Relaxed surfaces of Mg3ZnSe4 (P-43m)

Miller indices refer to the conventional cell with roughly a = 5.9 Å. A slab's termination, or an adsorbate's site, needn't be the most stable one. Unless it was free, the lattice is the bulk crystal's, which may come from another functional.

A (320) slab (42 Mg, 56 Se and 14 Zn atoms), relaxed in r2SCAN+rVV10 with the first 44 atoms held:
112
Lattice="11.715 0 0 0 21.1195 0 0 0 25.692" pbc="T T F"
Se 4.432 17.517 10.826
Se 10.289 17.517 10.826
Se 1.426 6.894 10.869
Se 7.283 6.894 10.869
Mg 2.929 8.935 11.221
Mg 8.786 8.935 11.221
Zn 0 19.495 11.221
Zn 5.857 19.495 11.221
Se 4.432 0.353 11.617
Se 10.289 0.353 11.617
Se 1.426 10.977 11.574
Se 7.283 10.977 11.574
Mg 0 2.437 12.034
Mg 5.857 2.437 12.034
Mg 2.929 12.997 12.034
Mg 8.786 12.997 12.034
Se 4.432 4.521 12.451
Se 10.289 4.521 12.451
Se 1.426 15.017 12.493
Se 7.283 15.017 12.493
Zn 0 6.498 12.846
Zn 5.857 6.498 12.846
Mg 2.929 17.058 12.846
Mg 8.786 17.058 12.846
Se 4.432 8.476 13.242
Se 10.289 8.476 13.242
Se 1.426 19.099 13.199
Se 7.283 19.099 13.199
Mg 2.929 0 13.658
Mg 8.786 0 13.658
Mg 0 10.56 13.658
Mg 5.857 10.56 13.658
Se 1.426 2.02 14.118
Se 7.283 2.02 14.118
Se 4.432 12.644 14.075
Se 10.289 12.644 14.075
Mg 2.929 4.061 14.471
Mg 8.786 4.061 14.471
Zn 0 14.621 14.471
Zn 5.857 14.621 14.471
Se 1.426 6.103 14.823
Se 7.283 6.103 14.823
Se 4.432 16.599 14.866
Se 10.289 16.599 14.866
Se 3.876 1.263 7.336
Se 6.659 11.679 7.357
Se 1.575 11.604 7.512
Se 10.58 1.294 7.58
Mg 4.08 11.469 8.034
Se 4.209 5.144 8.146
Mg 1.37 1.059 8.205
Se 9.961 5.383 8.228
Se 0.972 15.946 8.183
Se 7.193 15.787 8.259
Zn 5.127 2.964 8.434
Mg 8.151 13.478 8.353
Mg 2.123 13.818 8.444
Zn 11.105 3.379 8.549
Mg 5.599 6.956 9.032
Se 10.122 9.444 9.091
Se 7.005 19.952 9.106
Mg 11.285 7.262 9.187
Se 4.462 9.187 9.167
Mg 2.477 17.57 9.205
Mg 8.314 17.782 9.203
Mg 4.151 20.79 9.2
Se 1.617 19.879 9.314
Mg 8.836 0.736 9.423
Zn 6.419 10.639 9.426
Zn 0.089 11.153 9.453
Se 7.172 2.756 9.831
Se 10.21 13.204 9.888
Se 4.206 13.429 9.876
Se 1.351 2.945 9.977
Mg 2.938 4.885 10.34
Mg 5.822 15.377 10.344
Mg 8.702 4.81 10.364
Mg 11.55 15.342 10.393
Mg 2.844 8.187 15.328
Mg 11.68 18.739 15.348
Mg 5.692 18.774 15.299
Mg 8.795 8.111 15.352
Se 7.208 10.052 15.715
Se 10.063 20.687 15.816
Se 4.352 20.913 15.804
Se 1.314 10.24 15.861
Zn 5.947 1.844 16.239
Zn 0.562 2.358 16.266
Mg 2.978 12.26 16.269
Se 7.474 14.237 16.378
Se 10.32 3.81 16.525
Mg 5.428 5.734 16.506
Mg 10.008 13.327 16.492
Mg 2.456 16.334 16.489
Mg 8.334 16.546 16.487
Se 4.265 3.553 16.601
Se 1.147 14.164 16.586
Mg 11.457 6.041 16.66
Zn 5.248 9.618 17.143
Mg 7.981 20.298 17.248
Zn 10.984 10.033 17.258
Mg 2.294 20.638 17.34
Se 1.336 18.329 17.433
Se 4.103 7.614 17.464
Se 10.067 7.853 17.546
Mg 7.228 11.937 17.487
Se 6.829 18.171 17.51
Mg 9.938 1.527 17.658
Se 4.722 11.703 18.112
Se 7.433 1.392 18.18
Se 0.801 1.317 18.335
Se 9.734 11.733 18.356

A (310) slab (18 Mg, 24 Se and 6 Zn atoms), relaxed in r2SCAN+rVV10 with the first 24 atoms held:
48
Lattice="5.8575 0 0 0 18.523 0 0 0 28.2123" pbc="T T F"
Se 1.426 0.95 11.742
Mg 0 5.557 11.791
Se 1.426 10.163 11.839
Zn 0 14.818 11.791
Mg 2.929 2.778 12.717
Se 4.432 7.458 12.741
Mg 2.929 12.04 12.717
Se 4.432 16.622 12.693
Mg 0 0 13.643
Zn 0 9.262 13.643
Se 1.426 13.917 13.594
Se 1.426 4.606 13.692
Se 4.432 11.065 14.545
Se 4.432 1.901 14.594
Mg 2.929 6.483 14.569
Mg 2.929 15.745 14.569
Se 1.426 8.36 15.447
Zn 0 3.705 15.495
Mg 0 12.966 15.495
Se 1.426 17.573 15.544
Mg 2.929 0.926 16.422
Se 4.432 5.508 16.397
Mg 2.929 10.188 16.422
Se 4.432 14.867 16.446
Se 1.153 2.819 8.051
Se 4.458 18.375 9.044
Mg 2.863 1.648 9.343
Mg 2.32 4.657 9.263
Zn 5.771 1.704 9.835
Se 1.148 6.702 9.808
Se 1.186 15.823 9.875
Mg 2.858 14.117 10.032
Se 4.255 3.65 10.691
Mg 2.897 17.448 10.848
Se 4.647 12.824 10.943
Mg 2.61 8.158 11.194
Mg 5.547 7.573 17.036
Se 1.646 3.021 17.232
Zn 0.022 16.837 17.421
Se 1.257 12.043 17.519
Mg 5.785 1.648 18.149
Mg 2.815 14.029 18.288
Se 4.131 9.11 18.412
Se 4.222 18.365 18.36
Zn 5.108 11.171 18.787
Mg 5.766 14.112 18.869
Se 1.451 15.954 19.173
Se 4.123 12.833 20.133

A (310) slab (27 Mg, 36 Se and 9 Zn atoms), relaxed in r2SCAN+rVV10 with the first 24 atoms held:
72
Lattice="5.8575 0 0 0 18.523 0 0 0 33.7692" pbc="T T F"
Se 4.432 11.065 14.545
Se 4.432 1.901 14.594
Mg 2.929 6.483 14.569
Mg 2.929 15.745 14.569
Se 1.426 8.36 15.447
Zn 0 3.705 15.495
Mg 0 12.966 15.495
Se 1.426 17.573 15.544
Mg 2.929 0.926 16.422
Se 4.432 5.508 16.397
Mg 2.929 10.188 16.422
Se 4.432 14.867 16.446
Se 1.426 2.803 17.299
Mg 0 7.409 17.348
Zn 0 16.671 17.348
Se 1.426 12.016 17.396
Se 4.432 18.474 18.25
Mg 2.929 4.631 18.274
Se 4.432 9.31 18.298
Mg 2.929 13.892 18.274
Mg 0 1.852 19.2
Se 1.426 6.459 19.249
Zn 0 11.114 19.2
Se 1.426 15.769 19.151
Se 1.126 2.985 8.03
Se 4.482 18.511 9.016
Mg 2.865 1.774 9.242
Mg 2.312 4.789 9.267
Zn 5.761 1.851 9.812
Se 1.144 6.835 9.805
Se 1.248 15.869 9.947
Se 4.21 3.75 10.721
Mg 2.88 17.608 10.774
Se 4.561 12.869 10.857
Mg 2.867 14.56 11.192
Mg 2.538 8.293 11.262
Se 1.439 1.081 11.681
Mg 5.763 5.678 11.689
Se 1.241 10.316 11.726
Zn 5.835 14.742 11.677
Mg 3.03 11.831 12.613
Se 4.359 16.599 12.665
Mg 2.903 2.876 12.785
Se 4.405 7.522 12.773
Se 1.526 13.878 13.538
Se 1.326 4.674 13.639
Zn 0.099 9.374 13.607
Mg 0.002 18.505 13.583
Se 4.348 12.862 20.148
Mg 3.023 8.225 20.189
Mg 2.949 17.585 20.158
Se 4.472 3.755 20.256
Se 1.355 0.828 21.044
Se 1.45 10.181 20.96
Mg 5.8 14.774 20.965
Zn 0.14 5.754 21.144
Mg 2.753 2.718 21.964
Se 4.368 7.245 22.109
Mg 2.843 11.981 22.085
Se 4.44 16.651 22.068
Mg 5.541 9.368 22.552
Se 1.629 4.837 22.864
Zn -0.001 0.192 23.018
Se 1.206 13.856 23.017
Mg 5.437 3.603 23.068
Mg 2.757 15.81 23.843
Se 4.176 1.701 23.855
Se 4.161 10.898 23.975
Zn 5.109 12.988 24.325
Mg 5.696 15.975 24.462
Se 1.44 17.768 24.727
Se 4.081 14.611 25.681
